Relaxed structures: RbCsI2O6

In RbCsI2O6, every O atom was replaced by S or Se. Each began in the structure of RbCsI2O6, and the atoms and the lattice relaxed within its symmetry.

RbCsI2O6 (Pm), relaxed in HSE06:
{"group": "Pm", "cell": {"a": 4.641, "b": 6.591, "c": 6.635, "beta": 90.66}, "sites": [["Cs", "1b", 0.0012, 0.5, 0.4991], ["I", "1a", 0.4757, 0, 0.5178], ["I", "1b", 0.5194, 0.5, 0.0131], ["O", "1a", 0.0916, 0, 0.4753], ["O", "1b", 0.9041, 0.5, 0.9805], ["O", "2c", 0.4848, 0.2887, 0.1836], ["O", "2c", 0.51, 0.2089, 0.6909], ["Rb", "1a", 0.9915, 0, 0.0105]]}

RbCsI2S6 (Pm), relaxed in PBEsol:
{"group": "Pm", "cell": {"a": 5.226, "b": 7.155, "c": 7.979, "beta": 91.5}, "sites": [["Cs", "1b", 0.0246, 0.5, 0.4704], ["I", "1a", 0.5701, 0, 0.5365], ["I", "1b", 0.4284, 0.5, 0.0327], ["Rb", "1a", 0.9648, 0, 0.994], ["S", "1a", 0.9953, 0, 0.4429], ["S", "1b", 0.9987, 0.5, 0.9399], ["S", "2c", 0.4702, 0.2349, 0.2046], ["S", "2c", 0.5524, 0.2632, 0.7099]]}

RbCsI2S6 (Pm), relaxed in r2SCAN:
{"group": "Pm", "cell": {"a": 5.446, "b": 7.362, "c": 8.301, "beta": 91.46}, "sites": [["Cs", "1b", 0.033, 0.5, 0.4789], ["I", "1a", 0.5813, 0, 0.5387], ["I", "1b", 0.4209, 0.5, 0.0345], ["Rb", "1a", 0.9527, 0, 0.0031], ["S", "1a", 0.9783, 0, 0.4425], ["S", "1b", 0.0167, 0.5, 0.9429], ["S", "2c", 0.4622, 0.2464, 0.1983], ["S", "2c", 0.5599, 0.2515, 0.7042]]}

RbCsI2Se6 (Pm), relaxed in PBEsol:
{"group": "Pm", "cell": {"a": 5.57, "b": 7.47, "c": 8.473, "beta": 93.6}, "sites": [["Cs", "1b", 0.5075, 0.5, 0.5014], ["I", "1a", 0.5408, 0, 0.5661], ["I", "1b", 0.5462, 0.5, 0.0553], ["Rb", "1a", 0.4728, 0, 0.999], ["Se", "1a", 0.0447, 0, 0.3718], ["Se", "1b", 0.049, 0.5, 0.8703], ["Se", "2c", 0.0256, 0.2508, 0.2206], ["Se", "2c", 0.0301, 0.2484, 0.7202]]}

RbCsI2Se6 (Pm), relaxed in r2SCAN:
{"group": "Pm", "cell": {"a": 5.776, "b": 7.669, "c": 8.683, "beta": 91.82}, "sites": [["Cs", "1b", 0.522, 0.5, 0.4969], ["I", "1a", 0.533, 0, 0.5554], ["I", "1b", 0.538, 0.5, 0.0443], ["Rb", "1a", 0.4785, 0, 0.9902], ["Se", "1a", 0.0375, 0, 0.3736], ["Se", "1b", 0.0401, 0.5, 0.8735], ["Se", "2c", 0.03, 0.2416, 0.2276], ["Se", "2c", 0.0316, 0.2577, 0.7282]]}
